Relaxed structures from a DFT study of the etch step (*O)2(*SiH)SiF + HF(g) + H2O(g) → (*O)(*SiH)SiF2 + *OH + H2O(g) (HF breaking the Si-O back bond, with H2O as the proton's relay; O inserted in two of its back bonds) on Si(100)-(2×1), with one H on each dimer atom

They can include metastable forms, forms that only their symmetry keeps from distorting, and reference structures, such as a clean host or a free molecule. Many lattices were held, and may come from another functional. Learned potentials proposed many of the starting structures, and made any amorphous part.

A slab (2 F, 26 H, 3 O and 56 Si atoms), relaxed in r2SCAN+rVV10 with the first 32 atoms held:
87
Lattice="10.8715 0 0 0 10.8715 0 0 0 25" pbc="T T F"
H 0.806 0.806 6.005
H 6.239 0.804 6
H 1.912 1.912 6.005
H 7.35 1.914 6
H 3.524 3.524 6.005
H 8.957 3.522 6
H 4.63 4.63 6.005
H 10.068 4.632 6
H 0.804 6.239 6
H 6.242 6.242 6.005
H 7.348 7.348 6.005
H 1.914 7.35 6
H 3.522 8.957 6
H 8.959 8.959 6.005
H 4.632 10.068 6
H 10.066 10.066 6.005
Si 0 0 6.928
Si 5.436 0 6.928
Si 2.718 2.718 6.928
Si 8.154 2.718 6.928
Si 0 5.436 6.928
Si 5.436 5.436 6.928
Si 2.718 8.154 6.928
Si 8.154 8.154 6.928
Si 4.077 1.359 8.287
Si 9.513 1.359 8.287
Si 1.359 4.077 8.287
Si 6.795 4.077 8.287
Si 4.077 6.795 8.287
Si 9.513 6.795 8.287
Si 1.359 9.513 8.287
Si 6.795 9.513 8.287
Si 2.729 -0.001 9.642
Si 8.126 0.025 9.639
Si 5.439 2.706 9.641
Si 10.856 2.741 9.649
Si 8.188 5.41 9.639
Si 2.693 5.458 9.647
Si 0.039 8.107 9.639
Si 5.413 8.173 9.637
Si 4.064 4.085 10.938
Si 6.804 6.79 10.904
Si 9.526 9.498 10.877
Si 1.368 1.384 10.954
Si 4.062 9.52 11.049
Si 6.772 1.369 11.063
Si 9.533 4.084 11.088
Si 1.371 6.778 11.108
Si 5.438 5.445 12.228
Si 8.169 8.153 12.199
Si 0.003 10.838 12.203
Si 2.723 2.755 12.309
Si 8.134 2.734 12.444
Si 5.406 10.87 12.449
Si 0.018 5.424 12.542
Si 2.722 8.181 12.472
Si 9.477 1.19 13.614
Si 6.884 9.466 13.646
Si 3.976 1.389 13.743
Si 6.725 4.16 13.718
Si 4.295 6.892 13.677
Si 9.429 6.88 13.719
Si 1.264 9.567 13.73
Si 1.243 3.804 13.831
O 3.581 5.975 14.828
Si 0.309 1.992 14.903
Si 7.647 5.965 14.938
Si 6.04 7.751 14.926
Si 10.307 8.698 14.929
Si 8.595 10.364 14.892
Si 2.16 0.462 14.962
Si 5.135 2.994 15.006
O 1.964 4.186 15.312
Si 3.518 4.585 15.622
H 5.743 2.423 16.242
H 10.788 2.449 16.269
H 8.039 5.587 16.33
F 2.423 8.133 16.328
H 5.594 8.124 16.296
H 8.204 10.792 16.266
H 2.528 0.109 16.36
H 10.596 8.395 16.357
H 1.098 5.361 16.571
H 1.906 7.38 16.629
H 0.023 6.391 16.99
O 0.954 6.168 17.093
F 3.601 4.854 17.183

A slab (2 F, 26 H, 3 O and 56 Si atoms), relaxed in r2SCAN+rVV10 with the first 32 atoms held:
87
Lattice="10.8715 0 0 0 10.8715 0 0 0 25" pbc="T T F"
H 0.806 0.806 6.005
H 6.239 0.804 6
H 1.912 1.912 6.005
H 7.35 1.914 6
H 3.524 3.524 6.005
H 8.957 3.522 6
H 4.63 4.63 6.005
H 10.068 4.632 6
H 0.804 6.239 6
H 6.242 6.242 6.005
H 7.348 7.348 6.005
H 1.914 7.35 6
H 3.522 8.957 6
H 8.959 8.959 6.005
H 4.632 10.068 6
H 10.066 10.066 6.005
Si 0 0 6.928
Si 5.436 0 6.928
Si 2.718 2.718 6.928
Si 8.154 2.718 6.928
Si 0 5.436 6.928
Si 5.436 5.436 6.928
Si 2.718 8.154 6.928
Si 8.154 8.154 6.928
Si 4.077 1.359 8.287
Si 9.513 1.359 8.287
Si 1.359 4.077 8.287
Si 6.795 4.077 8.287
Si 4.077 6.795 8.287
Si 9.513 6.795 8.287
Si 1.359 9.513 8.287
Si 6.795 9.513 8.287
Si 2.729 0.002 9.632
Si 8.124 0.027 9.641
Si 5.447 2.705 9.641
Si 10.851 2.741 9.649
Si 2.697 5.455 9.644
Si 0.037 8.11 9.635
Si 5.418 8.172 9.639
Si 8.181 5.408 9.654
Si 1.362 1.375 10.942
Si 4.075 4.085 10.933
Si 6.78 6.776 10.93
Si 9.517 9.493 10.877
Si 4.088 9.553 11.033
Si 6.777 1.371 11.073
Si 9.53 4.074 11.103
Si 1.376 6.786 11.094
Si 8.168 8.14 12.199
Si 10.853 10.848 12.202
Si 2.749 2.722 12.272
Si 5.406 5.439 12.279
Si 2.74 8.218 12.416
Si 5.424 0.008 12.477
Si 8.115 2.735 12.475
Si 0.048 5.41 12.526
Si 9.457 1.176 13.648
Si 9.431 6.838 13.696
Si 4.216 6.91 13.696
Si 6.886 9.431 13.665
Si 1.273 9.573 13.692
Si 3.998 1.419 13.768
Si 1.336 3.814 13.792
Si 6.679 4.138 13.766
O 3.245 6.145 14.773
Si 2.162 0.472 14.936
Si 0.331 2.024 14.851
Si 7.641 5.949 14.942
Si 6.015 7.715 14.942
Si 10.358 8.63 14.901
Si 8.626 10.302 14.923
Si 5.02 3.082 15.079
O 2.071 4.115 15.243
Si 3.527 4.854 15.763
H 10.819 2.518 16.228
H 2.5 0.096 16.341
H 5.683 2.471 16.272
H 8.068 5.592 16.332
H 5.636 8.159 16.311
H 10.747 8.227 16.298
H 8.255 10.706 16.31
H 0.142 4.269 16.539
F 4.842 5.475 16.577
H 10.82 5.839 16.565
O 0.291 5.083 17.079
H 1.393 5.147 17.149
F 2.661 5.154 17.252

A slab (2 F, 26 H, 3 O and 56 Si atoms), relaxed in r2SCAN+rVV10 with the first 32 atoms held:
87
Lattice="10.8715 0 0 0 10.8715 0 0 0 25" pbc="T T F"
H 0.806 0.806 6.005
H 6.239 0.804 6
H 1.912 1.912 6.005
H 7.35 1.914 6
H 3.524 3.524 6.005
H 8.957 3.522 6
H 4.63 4.63 6.005
H 10.068 4.632 6
H 0.804 6.239 6
H 6.242 6.242 6.005
H 7.348 7.348 6.005
H 1.914 7.35 6
H 3.522 8.957 6
H 8.959 8.959 6.005
H 4.632 10.068 6
H 10.066 10.066 6.005
Si 0 0 6.928
Si 5.436 0 6.928
Si 2.718 2.718 6.928
Si 8.154 2.718 6.928
Si 0 5.436 6.928
Si 5.436 5.436 6.928
Si 2.718 8.154 6.928
Si 8.154 8.154 6.928
Si 4.077 1.359 8.287
Si 9.513 1.359 8.287
Si 1.359 4.077 8.287
Si 6.795 4.077 8.287
Si 4.077 6.795 8.287
Si 9.513 6.795 8.287
Si 1.359 9.513 8.287
Si 6.795 9.513 8.287
Si 2.731 0 9.64
Si 8.124 0.027 9.637
Si 5.445 2.706 9.642
Si 10.852 2.742 9.648
Si 2.698 5.453 9.643
Si 0.041 8.108 9.632
Si 5.417 8.171 9.64
Si 8.174 5.412 9.65
Si 1.365 1.384 10.948
Si 4.078 4.092 10.938
Si 6.779 6.779 10.935
Si 9.521 9.493 10.867
Si 4.082 9.537 11.044
Si 6.778 1.373 11.068
Si 9.519 4.073 11.089
Si 1.379 6.78 11.091
Si 8.177 8.143 12.193
Si 10.857 10.846 12.191
Si 2.757 2.733 12.29
Si 5.409 5.439 12.288
Si 2.74 8.189 12.439
Si 5.427 0.007 12.464
Si 8.121 2.733 12.471
Si 0.025 5.417 12.506
Si 9.477 1.181 13.636
Si 6.9 9.45 13.647
Si 9.429 6.843 13.698
Si 4.242 6.905 13.731
Si 1.272 9.568 13.679
Si 3.995 1.402 13.763
Si 1.276 3.8 13.757
Si 6.699 4.143 13.765
Si 2.161 0.458 14.929
Si 0.332 2.009 14.88
O 3.367 6.131 14.888
Si 6.052 7.739 14.93
Si 10.352 8.646 14.888
Si 8.63 10.32 14.91
Si 7.655 5.956 14.952
Si 5.056 3.039 15.064
O 2.01 4.226 15.254
H 1.327 4.669 15.859
Si 3.749 4.861 15.867
H 10.844 2.484 16.246
H 2.51 0.072 16.327
H 5.709 2.427 16.259
H 8.079 5.61 16.337
H 5.66 8.192 16.292
H 10.742 8.276 16.292
H 8.256 10.72 16.297
F 5.148 5.482 16.505
H 0.068 6.32 16.568
O 0.345 5.435 16.846
F 3.01 4.866 17.307
H 0.97 5.574 17.57

A slab (2 F, 26 H, 3 O and 56 Si atoms), relaxed in r2SCAN+rVV10 with the first 32 atoms held:
87
Lattice="10.8715 0 0 0 10.8715 0 0 0 25" pbc="T T F"
H 0.806 0.806 6.005
H 6.239 0.804 6
H 1.912 1.912 6.005
H 7.35 1.914 6
H 3.524 3.524 6.005
H 8.957 3.522 6
H 4.63 4.63 6.005
H 10.068 4.632 6
H 0.804 6.239 6
H 6.242 6.242 6.005
H 7.348 7.348 6.005
H 1.914 7.35 6
H 3.522 8.957 6
H 8.959 8.959 6.005
H 4.632 10.068 6
H 10.066 10.066 6.005
Si 0 0 6.928
Si 5.436 0 6.928
Si 2.718 2.718 6.928
Si 8.154 2.718 6.928
Si 0 5.436 6.928
Si 5.436 5.436 6.928
Si 2.718 8.154 6.928
Si 8.154 8.154 6.928
Si 4.077 1.359 8.287
Si 9.513 1.359 8.287
Si 1.359 4.077 8.287
Si 6.795 4.077 8.287
Si 4.077 6.795 8.287
Si 9.513 6.795 8.287
Si 1.359 9.513 8.287
Si 6.795 9.513 8.287
Si 8.131 0.027 9.638
Si 5.457 2.71 9.643
Si 10.858 2.734 9.627
Si 8.123 5.439 9.627
Si 2.701 5.463 9.647
Si 0.051 8.121 9.641
Si 5.409 8.17 9.659
Si 2.753 10.825 9.654
Si 1.379 1.355 10.908
Si 4.09 4.099 10.933
Si 9.537 9.514 10.881
Si 9.458 4.073 10.98
Si 6.754 6.789 10.978
Si 6.789 1.371 11.071
Si 1.382 6.789 11.106
Si 4.071 9.47 11.128
Si 2.736 2.73 12.22
Si 8.179 8.177 12.197
Si 0.025 10.863 12.21
Si 8.183 2.73 12.44
Si 5.398 5.417 12.352
Si 10.773 5.422 12.352
Si 5.427 0.021 12.466
Si 2.754 8.083 12.604
Si 1.276 3.965 13.553
Si 6.974 9.552 13.648
Si 9.631 1.31 13.673
Si 4.009 1.461 13.73
Si 6.813 4.161 13.737
Si 9.467 6.892 13.676
Si 1.318 9.611 13.722
Si 4.325 6.794 13.959
O 2.194 5.051 14.388
Si 0.504 2.227 14.917
Si 7.728 5.997 14.945
Si 6.163 7.826 14.929
Si 10.371 8.706 14.891
Si 8.713 10.438 14.902
Si 2.213 0.54 14.95
Si 5.302 2.928 15.043
H 1.697 5.461 15.139
O 4.095 6.078 15.468
H 6.028 2.138 16.083
Si 4.278 4.664 16.23
H 2.583 0.16 16.345
H 0.092 2.638 16.29
H 8.144 5.624 16.326
H 5.794 8.22 16.318
H 10.708 8.363 16.314
H 8.312 10.792 16.295
O 0.646 5.75 16.445
H 0.405 6.652 16.693
F 2.927 4.271 17.001
H 1.158 5.383 17.176
F 5.28 4.963 17.436

A slab (2 F, 26 H, 3 O and 56 Si atoms), relaxed in r2SCAN+rVV10 with the first 32 atoms held:
87
Lattice="10.8715 0 0 0 10.8715 0 0 0 25" pbc="T T F"
H 0.806 0.806 6.005
H 6.239 0.804 6
H 1.912 1.912 6.005
H 7.35 1.914 6
H 3.524 3.524 6.005
H 8.957 3.522 6
H 4.63 4.63 6.005
H 10.068 4.632 6
H 0.804 6.239 6
H 6.242 6.242 6.005
H 7.348 7.348 6.005
H 1.914 7.35 6
H 3.522 8.957 6
H 8.959 8.959 6.005
H 4.632 10.068 6
H 10.066 10.066 6.005
Si 0 0 6.928
Si 5.436 0 6.928
Si 2.718 2.718 6.928
Si 8.154 2.718 6.928
Si 0 5.436 6.928
Si 5.436 5.436 6.928
Si 2.718 8.154 6.928
Si 8.154 8.154 6.928
Si 4.077 1.359 8.287
Si 9.513 1.359 8.287
Si 1.359 4.077 8.287
Si 6.795 4.077 8.287
Si 4.077 6.795 8.287
Si 9.513 6.795 8.287
Si 1.359 9.513 8.287
Si 6.795 9.513 8.287
Si 8.131 0.028 9.638
Si 5.457 2.71 9.643
Si 10.858 2.734 9.628
Si 8.123 5.439 9.628
Si 2.701 5.463 9.647
Si 0.05 8.121 9.64
Si 5.409 8.17 9.66
Si 2.752 10.825 9.654
Si 1.378 1.355 10.908
Si 4.09 4.099 10.932
Si 9.537 9.515 10.881
Si 9.457 4.073 10.982
Si 6.754 6.789 10.979
Si 6.79 1.371 11.07
Si 1.381 6.789 11.105
Si 4.071 9.47 11.129
Si 2.736 2.73 12.218
Si 8.178 8.179 12.198
Si 0.023 10.863 12.21
Si 8.182 2.73 12.441
Si 5.398 5.416 12.352
Si 10.773 5.422 12.352
Si 5.427 0.022 12.465
Si 2.752 8.082 12.604
Si 1.278 3.965 13.55
Si 6.973 9.553 13.649
Si 9.63 1.31 13.674
Si 4.01 1.463 13.729
Si 6.811 4.16 13.74
Si 9.466 6.893 13.676
Si 1.316 9.61 13.722
Si 4.323 6.791 13.96
O 2.195 5.049 14.388
Si 2.215 0.539 14.946
Si 0.506 2.226 14.915
Si 7.727 5.998 14.945
Si 6.16 7.826 14.927
Si 10.37 8.705 14.894
Si 8.712 10.438 14.905
Si 5.3 2.928 15.047
H 1.693 5.46 15.135
O 4.095 6.077 15.47
H 6.026 2.134 16.084
Si 4.275 4.665 16.236
H 2.583 0.158 16.342
H 0.099 2.635 16.29
H 8.146 5.625 16.326
H 5.787 8.221 16.315
H 10.707 8.357 16.315
H 8.313 10.797 16.297
O 0.617 5.726 16.429
H 0.374 6.625 16.688
F 2.924 4.277 17.008
H 1.114 5.346 17.164
F 5.279 4.962 17.441

A slab (2 F, 26 H, 3 O and 56 Si atoms), relaxed in r2SCAN+rVV10 with the first 32 atoms held:
87
Lattice="10.8715 0 0 0 10.8715 0 0 0 25" pbc="T T F"
H 0.806 0.806 6.005
H 6.239 0.804 6
H 1.912 1.912 6.005
H 7.35 1.914 6
H 3.524 3.524 6.005
H 8.957 3.522 6
H 4.63 4.63 6.005
H 10.068 4.632 6
H 0.804 6.239 6
H 6.242 6.242 6.005
H 7.348 7.348 6.005
H 1.914 7.35 6
H 3.522 8.957 6
H 8.959 8.959 6.005
H 4.632 10.068 6
H 10.066 10.066 6.005
Si 0 0 6.928
Si 5.436 0 6.928
Si 2.718 2.718 6.928
Si 8.154 2.718 6.928
Si 0 5.436 6.928
Si 5.436 5.436 6.928
Si 2.718 8.154 6.928
Si 8.154 8.154 6.928
Si 4.077 1.359 8.287
Si 9.513 1.359 8.287
Si 1.359 4.077 8.287
Si 6.795 4.077 8.287
Si 4.077 6.795 8.287
Si 9.513 6.795 8.287
Si 1.359 9.513 8.287
Si 6.795 9.513 8.287
Si 8.128 0.026 9.637
Si 5.444 2.709 9.639
Si 10.855 2.739 9.644
Si 8.172 5.416 9.642
Si 2.695 5.46 9.645
Si 0.043 8.111 9.635
Si 5.413 8.17 9.641
Si 2.736 10.858 9.649
Si 1.366 1.376 10.942
Si 4.07 4.09 10.932
Si 6.786 6.787 10.928
Si 9.53 9.501 10.872
Si 6.776 1.373 11.06
Si 9.515 4.078 11.071
Si 1.377 6.785 11.103
Si 4.066 9.499 11.071
Si 8.176 8.158 12.192
Si 0.007 10.84 12.204
Si 2.727 2.752 12.28
Si 5.415 5.439 12.268
Si 5.418 0.001 12.444
Si 8.135 2.732 12.452
Si 10.869 5.429 12.493
Si 2.725 8.155 12.514
Si 9.508 1.212 13.628
Si 6.933 9.507 13.636
Si 3.977 1.391 13.722
Si 6.729 4.161 13.733
Si 9.438 6.882 13.703
Si 1.27 9.576 13.735
Si 1.247 3.844 13.76
Si 4.322 6.898 13.762
Si 0.348 2.048 14.888
Si 7.665 5.976 14.935
Si 6.103 7.799 14.913
Si 10.333 8.678 14.935
Si 8.645 10.374 14.906
Si 2.167 0.486 14.954
Si 5.127 2.983 14.999
O 3.824 6.067 15.103
O 1.981 4.398 15.163
Si 3.527 4.584 15.635
H 5.707 2.408 16.247
H 10.843 2.522 16.253
H 8.057 5.605 16.327
H 5.653 8.165 16.284
H 10.649 8.317 16.341
F 2.606 8.398 16.271
H 8.235 10.786 16.279
H 2.54 0.176 16.358
H 1.148 5.804 16.522
H 2.127 7.648 16.644
F 3.479 4.638 17.235
O 1.312 6.435 17.24
H 1.906 5.952 17.83

A slab (2 F, 26 H, 3 O and 56 Si atoms), relaxed in r2SCAN+rVV10 with the first 32 atoms held:
87
Lattice="10.8715 0 0 0 10.8715 0 0 0 25" pbc="T T F"
H 0.806 0.806 6.005
H 6.239 0.804 6
H 1.912 1.912 6.005
H 7.35 1.914 6
H 3.524 3.524 6.005
H 8.957 3.522 6
H 4.63 4.63 6.005
H 10.068 4.632 6
H 0.804 6.239 6
H 6.242 6.242 6.005
H 7.348 7.348 6.005
H 1.914 7.35 6
H 3.522 8.957 6
H 8.959 8.959 6.005
H 4.632 10.068 6
H 10.066 10.066 6.005
Si 0 0 6.928
Si 5.436 0 6.928
Si 2.718 2.718 6.928
Si 8.154 2.718 6.928
Si 0 5.436 6.928
Si 5.436 5.436 6.928
Si 2.718 8.154 6.928
Si 8.154 8.154 6.928
Si 4.077 1.359 8.287
Si 9.513 1.359 8.287
Si 1.359 4.077 8.287
Si 6.795 4.077 8.287
Si 4.077 6.795 8.287
Si 9.513 6.795 8.287
Si 1.359 9.513 8.287
Si 6.795 9.513 8.287
Si 2.729 0.007 9.643
Si 8.123 0.026 9.637
Si 5.441 2.703 9.645
Si 2.697 5.45 9.644
Si 8.184 5.41 9.643
Si 0.04 8.104 9.634
Si 5.416 8.177 9.638
Si 10.854 2.742 9.65
Si 4.058 4.072 10.943
Si 6.797 6.789 10.91
Si 9.52 9.493 10.865
Si 1.37 1.394 10.96
Si 4.082 9.543 11.046
Si 6.778 1.371 11.071
Si 9.52 4.073 11.091
Si 1.369 6.765 11.095
Si 5.436 5.426 12.229
Si 8.173 8.151 12.198
Si 10.864 10.84 12.181
Si 2.721 2.757 12.339
Si 2.734 8.184 12.421
Si 5.421 0.019 12.478
Si 8.131 2.724 12.47
Si 0.01 5.409 12.529
Si 9.493 1.174 13.63
Si 4.295 6.904 13.639
Si 6.708 4.157 13.738
Si 9.435 6.867 13.705
Si 6.916 9.475 13.66
Si 1.279 9.568 13.668
Si 3.989 1.414 13.789
Si 1.228 3.818 13.855
O 3.511 6.093 14.83
Si 0.337 1.968 14.912
Si 7.653 5.963 14.934
Si 6.048 7.746 14.896
Si 10.376 8.647 14.911
Si 8.656 10.325 14.918
Si 2.176 0.427 14.956
Si 5.078 3.077 15.062
O 1.9 4.293 15.324
Si 3.447 4.699 15.637
H 10.791 2.389 16.28
H 5.687 2.549 16.313
H 8.033 5.598 16.33
H 5.565 8.108 16.261
H 10.769 8.273 16.302
H 8.272 10.745 16.296
H 2.51 10.818 16.321
F 3.534 5.085 17.183
F 2.957 2.316 17.324
H 0.926 4.171 17.286
H 2.254 2.843 17.735
O 1.155 3.86 18.175
H 1.663 4.588 18.556

A slab (2 F, 26 H, 3 O and 56 Si atoms), relaxed in r2SCAN+rVV10 with the first 32 atoms held:
87
Lattice="10.8715 0 0 0 10.8715 0 0 0 25" pbc="T T F"
H 0.806 0.806 6.005
H 6.239 0.804 6
H 1.912 1.912 6.005
H 7.35 1.914 6
H 3.524 3.524 6.005
H 8.957 3.522 6
H 4.63 4.63 6.005
H 10.068 4.632 6
H 0.804 6.239 6
H 6.242 6.242 6.005
H 7.348 7.348 6.005
H 1.914 7.35 6
H 3.522 8.957 6
H 8.959 8.959 6.005
H 4.632 10.068 6
H 10.066 10.066 6.005
Si 0 0 6.928
Si 5.436 0 6.928
Si 2.718 2.718 6.928
Si 8.154 2.718 6.928
Si 0 5.436 6.928
Si 5.436 5.436 6.928
Si 2.718 8.154 6.928
Si 8.154 8.154 6.928
Si 4.077 1.359 8.287
Si 9.513 1.359 8.287
Si 1.359 4.077 8.287
Si 6.795 4.077 8.287
Si 4.077 6.795 8.287
Si 9.513 6.795 8.287
Si 1.359 9.513 8.287
Si 6.795 9.513 8.287
Si 2.731 0.005 9.643
Si 8.123 0.026 9.637
Si 5.442 2.703 9.644
Si 2.697 5.449 9.644
Si 8.183 5.41 9.643
Si 0.04 8.104 9.635
Si 5.416 8.177 9.638
Si 10.855 2.741 9.65
Si 4.059 4.072 10.942
Si 6.796 6.79 10.912
Si 9.52 9.494 10.865
Si 1.371 1.391 10.957
Si 4.082 9.542 11.049
Si 6.778 1.371 11.071
Si 9.52 4.073 11.09
Si 1.37 6.766 11.095
Si 5.433 5.428 12.232
Si 8.173 8.152 12.199
Si 10.863 10.842 12.182
Si 2.723 2.753 12.333
Si 2.733 8.183 12.425
Si 5.42 0.02 12.48
Si 8.131 2.725 12.469
Si 0.011 5.409 12.526
Si 9.492 1.177 13.632
Si 4.295 6.905 13.648
Si 6.709 4.157 13.737
Si 9.437 6.868 13.704
Si 6.916 9.477 13.66
Si 1.278 9.57 13.668
Si 3.989 1.416 13.792
Si 1.233 3.818 13.847
O 3.523 6.098 14.85
Si 0.339 1.974 14.909
Si 7.655 5.963 14.932
Si 6.053 7.748 14.897
Si 10.376 8.647 14.912
Si 8.657 10.325 14.917
Si 2.176 0.429 14.958
Si 5.084 3.079 15.065
O 1.91 4.282 15.309
Si 3.447 4.696 15.641
H 10.793 2.409 16.276
H 5.698 2.547 16.311
H 8.035 5.598 16.329
H 5.573 8.106 16.264
H 10.768 8.272 16.303
H 8.274 10.746 16.296
H 2.506 10.814 16.322
F 3.516 5.077 17.192
F 3.006 2.293 17.295
H 0.723 3.94 17.559
H 2.323 2.804 17.761
O 1.272 3.779 18.338
H 1.81 4.578 18.418

A slab (2 F, 26 H, 3 O and 56 Si atoms), relaxed in r2SCAN+rVV10 with the first 32 atoms held:
87
Lattice="10.8715 0 0 0 10.8715 0 0 0 25" pbc="T T F"
H 0.806 0.806 6.005
H 6.239 0.804 6
H 1.912 1.912 6.005
H 7.35 1.914 6
H 3.524 3.524 6.005
H 8.957 3.522 6
H 4.63 4.63 6.005
H 10.068 4.632 6
H 0.804 6.239 6
H 6.242 6.242 6.005
H 7.348 7.348 6.005
H 1.914 7.35 6
H 3.522 8.957 6
H 8.959 8.959 6.005
H 4.632 10.068 6
H 10.066 10.066 6.005
Si 0 0 6.928
Si 5.436 0 6.928
Si 2.718 2.718 6.928
Si 8.154 2.718 6.928
Si 0 5.436 6.928
Si 5.436 5.436 6.928
Si 2.718 8.154 6.928
Si 8.154 8.154 6.928
Si 4.077 1.359 8.287
Si 9.513 1.359 8.287
Si 1.359 4.077 8.287
Si 6.795 4.077 8.287
Si 4.077 6.795 8.287
Si 9.513 6.795 8.287
Si 1.359 9.513 8.287
Si 6.795 9.513 8.287
Si 8.126 0.027 9.637
Si 5.444 2.709 9.639
Si 10.854 2.737 9.644
Si 8.168 5.417 9.643
Si 2.698 5.46 9.644
Si 0.044 8.113 9.633
Si 5.414 8.17 9.644
Si 2.738 10.855 9.648
Si 1.367 1.371 10.939
Si 4.072 4.09 10.933
Si 6.782 6.786 10.935
Si 9.529 9.501 10.869
Si 6.772 1.371 11.062
Si 9.51 4.076 11.068
Si 1.384 6.792 11.097
Si 4.072 9.505 11.075
Si 8.178 8.16 12.192
Si 0.002 10.84 12.204
Si 2.727 2.746 12.271
Si 5.408 5.44 12.28
Si 5.42 0.006 12.461
Si 8.129 2.728 12.453
Si 0.002 5.431 12.471
Si 2.733 8.161 12.514
Si 9.503 1.21 13.629
Si 6.942 9.505 13.646
Si 3.977 1.407 13.737
Si 1.242 3.848 13.732
Si 6.727 4.159 13.738
Si 9.451 6.876 13.688
Si 1.285 9.592 13.729
Si 4.326 6.912 13.777
Si 0.337 2.069 14.875
Si 7.685 5.97 14.925
Si 6.126 7.79 14.918
Si 10.357 8.666 14.915
Si 8.662 10.364 14.914
Si 2.152 0.514 14.956
Si 5.115 3.009 15.022
O 1.983 4.399 15.117
O 3.813 6.099 15.125
Si 3.496 4.611 15.633
F 3.066 8.651 15.991
H 10.837 2.544 16.24
H 5.693 2.433 16.272
H 8.085 5.603 16.317
H 5.72 8.142 16.305
H 10.693 8.284 16.322
H 8.259 10.768 16.292
H 2.492 0.239 16.376
H 2.695 8.043 16.651
F 3.394 4.708 17.237
H 1.124 6.961 17.428
H 2.469 6.267 17.729
O 2.035 7.133 17.693

A slab (2 F, 24 H, 2 O and 56 Si atoms), relaxed in r2SCAN+rVV10 with the first 32 atoms held:
84
Lattice="10.8715 0 0 0 10.8715 0 0 0 25" pbc="T T F"
H 0.806 0.806 6.005
H 6.239 0.804 6
H 1.912 1.912 6.005
H 7.35 1.914 6
H 3.524 3.524 6.005
H 8.957 3.522 6
H 4.63 4.63 6.005
H 10.068 4.632 6
H 0.804 6.239 6
H 6.242 6.242 6.005
H 7.348 7.348 6.005
H 1.914 7.35 6
H 3.522 8.957 6
H 8.959 8.959 6.005
H 4.632 10.068 6
H 10.066 10.066 6.005
Si 0 0 6.928
Si 5.436 0 6.928
Si 2.718 2.718 6.928
Si 8.154 2.718 6.928
Si 0 5.436 6.928
Si 5.436 5.436 6.928
Si 2.718 8.154 6.928
Si 8.154 8.154 6.928
Si 4.077 1.359 8.287
Si 9.513 1.359 8.287
Si 1.359 4.077 8.287
Si 6.795 4.077 8.287
Si 4.077 6.795 8.287
Si 9.513 6.795 8.287
Si 1.359 9.513 8.287
Si 6.795 9.513 8.287
Si 8.131 0.024 9.636
Si 0.007 2.721 9.634
Si 5.448 2.699 9.648
Si 8.146 5.426 9.609
Si 2.7 5.457 9.643
Si 0.04 8.122 9.637
Si 5.406 8.173 9.644
Si 2.735 10.867 9.686
Si 4.075 4.088 10.938
Si 6.795 6.802 10.921
Si 9.539 9.523 10.887
Si 1.406 1.435 11.012
Si 9.467 4.046 10.966
Si 6.779 1.348 11.072
Si 1.364 6.773 11.086
Si 4.058 9.466 11.107
Si 5.469 5.405 12.246
Si 8.16 8.186 12.195
Si 0.04 10.855 12.219
Si 10.749 5.417 12.336
Si 8.198 2.691 12.423
Si 2.723 2.884 12.403
Si 5.405 10.866 12.466
Si 2.735 8.07 12.56
Si 9.442 6.883 13.647
Si 9.587 1.231 13.681
Si 4.006 1.437 13.748
Si 6.826 4.129 13.687
Si 6.904 9.484 13.68
Si 1.304 9.569 13.729
Si 1.106 4.06 13.788
Si 4.313 6.715 13.803
Si 0.444 2.133 14.949
O 1.251 5.274 14.912
Si 7.718 5.951 14.918
Si 6.081 7.719 14.938
Si 10.372 8.635 14.911
Si 8.68 10.349 14.919
Si 2.204 0.496 14.958
Si 5.419 2.808 15.028
O 3.819 5.652 14.995
H 1.67 5.059 15.754
H 6.205 2.046 16.041
Si 4.293 4.541 16.063
H 0.025 2.498 16.335
H 8.141 5.565 16.295
H 5.68 8.084 16.327
H 10.722 8.228 16.302
H 8.293 10.736 16.307
H 2.571 0.123 16.356
F 2.95 4.119 16.836
F 5.19 5.227 17.181
